Relaxed structures from a DFT study of the aqueous equilibrium C2H6NO2⁺ ⇌ C2H5NO2 + H⁺; ligand, in any protonation state: acetohydroxamate

They can include metastable forms and fragments. Learned potentials proposed many of the starting structures.

A dissolved species (2 C, 6 H, 1 N and 2 O atoms, charge +1, singlet), relaxed in B3LYP-D4 in a continuum of water:
11
pbc="F F F"
C 1.25 0.644 -0.669
C 0.142 0.2 0.203
O 0.173 0.529 1.456
N -0.848 -0.51 -0.277
O -1.907 -0.824 0.527
H 1.295 1.744 -0.644
H 2.193 0.253 -0.256
H 1.112 0.294 -1.699
H -0.929 -0.74 -1.272
H -1.87 -1.789 0.686
H -0.612 0.199 1.946

A dissolved species (2 C, 6 H, 1 N and 2 O atoms, charge +1, singlet), relaxed in B3LYP-D4 in a continuum of water:
11
pbc="F F F"
C 1.183 -0.225 0.744
C -0.152 0.105 0.192
O -1.169 0.4 0.943
N -0.344 0.108 -1.102
O -1.529 0.511 -1.644
H 1.076 -1.08 1.43
H 1.542 0.639 1.326
H 1.897 -0.465 -0.053
H 0.423 -0.074 -1.756
H -1.979 -0.293 -1.973
H -0.949 0.374 1.893

A dissolved species with 12 outer waters (2 C, 30 H, 1 N and 14 O atoms, charge +1, singlet), relaxed in B3LYP-D4 in a continuum of water:
47
pbc="F F F"
C 3.465 1.001 -2.085
C 2.429 0.957 -1.018
O 2.596 1.694 0.024
N 1.391 0.175 -1.176
O 0.38 0.178 -0.26
H 3.557 2.038 -2.442
H 4.432 0.704 -1.65
H 3.212 0.339 -2.922
H 1.203 -0.385 -2.034
H 0.5 -0.642 0.348
H 1.891 1.648 0.805
O -2.797 -2.736 0.076
H -1.943 -2.916 -0.406
H -3.257 -3.586 0.14
O 0.659 -1.83 1.298
H -0.193 -1.779 1.797
H 1.354 -1.511 1.928
O -1.705 0.513 -3.664
H -1.377 1.25 -4.201
H -1.858 0.896 -2.765
O -1.521 1.309 2.001
H -1.828 1.504 1.097
H -1.687 0.345 2.114
O 1.623 4.061 3.426
H 1.465 4.837 2.866
H 2.55 4.145 3.702
O -2.058 1.274 -1.012
H -2.791 0.623 -0.877
H -1.233 0.8 -0.775
O -0.379 -3.124 -1.068
H -0.194 -2.514 -1.818
H 0.164 -2.79 -0.329
O 2.386 -0.598 3.004
H 3.313 -0.574 2.723
H 2.019 0.284 2.757
O 0.21 -1.347 -3.146
H -0.494 -0.7 -3.418
H 0.588 -1.697 -3.967
O -1.855 -1.457 2.299
H -2.307 -1.956 1.572
H -2.199 -1.821 3.129
O 1.172 1.721 2.091
H 0.188 1.579 2.043
H 1.323 2.573 2.57
O -4.137 -0.494 -0.713
H -4.554 -0.634 -1.576
H -3.705 -1.355 -0.493

A dissolved species with 12 outer waters (2 C, 30 H, 1 N and 14 O atoms, charge +1, singlet), relaxed in B3LYP-D4 in a continuum of water:
47
pbc="F F F"
C 4.102 1.173 0.631
C 2.625 1.252 0.814
O 2.169 1.759 1.902
N 1.852 0.799 -0.143
O 0.497 0.909 -0.042
H 4.523 2.185 0.725
H 4.522 0.553 1.437
H 4.367 0.747 -0.344
H 2.198 0.4 -1.04
H 0.125 -0.021 0.171
H 1.108 1.798 2.092
O 2.275 -0.515 -2.549
H 2.595 -0.148 -3.387
H 1.427 -0.992 -2.75
O -2.155 2.864 0.927
H -1.983 2.678 -0.026
H -2.482 3.776 0.97
O 3.548 -2.3 -0.861
H 3.838 -1.775 -0.1
H 3.229 -1.636 -1.516
O -1.497 1.932 -1.586
H -0.605 1.684 -1.257
H -1.354 2.474 -2.377
O -2.261 -0.777 -1.661
H -2.075 0.186 -1.727
H -3.147 -0.837 -1.222
O -0.585 -1.374 0.413
H -1.254 -1.273 -0.313
H -0.003 -2.129 0.148
O -1.351 -0.523 2.868
H -1.25 -1.155 3.595
H -1.055 -0.986 2.046
O -3.665 0.702 1.874
H -2.938 0.207 2.311
H -3.22 1.509 1.53
O 0.031 -2.04 -2.838
H -0.8 -1.633 -2.519
H 0.307 -2.631 -2.104
O 1.042 -3.331 -0.548
H 1.992 -3.049 -0.576
H 1.035 -4.257 -0.264
O -0.183 1.945 2.648
H -0.556 1.044 2.821
H -0.821 2.353 2.013
O -4.556 -0.855 -0.184
H -5.339 -0.428 -0.562
H -4.273 -0.265 0.565

A dissolved species with 12 outer waters (2 C, 30 H, 1 N and 14 O atoms, charge +1, singlet), relaxed in B3LYP-D4 in a continuum of water:
47
pbc="F F F"
C 1.981 1.656 -2.547
C 1.089 1.441 -1.375
O 1.034 2.355 -0.47
N 0.377 0.345 -1.312
O -0.533 0.175 -0.305
H 1.659 2.573 -3.065
H 3.009 1.813 -2.186
H 1.95 0.808 -3.242
H 0.445 -0.451 -1.997
H -0.157 -0.544 0.328
H 0.579 2.144 0.489
O 1.958 0.064 2.721
H 1.426 0.85 2.452
H 2.843 0.222 2.362
O 0.855 4.621 2.563
H 1.381 4.816 1.748
H 1.482 4.705 3.297
O -1.074 -4.832 -0.736
H -1.595 -4.82 0.081
H -1.535 -4.205 -1.345
O 1.256 -3.474 -0.488
H 0.458 -4.066 -0.527
H 2.021 -4.059 -0.379
O 0.266 2.088 1.85
H -0.659 1.798 2.088
H 0.418 2.998 2.221
O 0.371 -1.606 1.283
H 1.057 -1.133 1.817
H 0.817 -2.302 0.739
O -2.166 1.211 2.57
H -2.261 0.242 2.38
H -2.886 1.635 2.08
O -2.122 -2.948 -2.448
H -2.746 -3.172 -3.155
H -2.559 -2.247 -1.903
O 0.481 -1.981 -2.745
H 0.897 -2.522 -2.038
H -0.447 -2.309 -2.769
O -2.351 -1.481 1.99
H -1.399 -1.661 1.835
H -2.724 -1.416 1.086
O -2.992 -1.005 -0.754
H -3.719 -0.408 -0.987
H -2.183 -0.446 -0.731
O 2.216 4.878 0.169
H 1.903 5.594 -0.405
H 1.879 4.058 -0.242
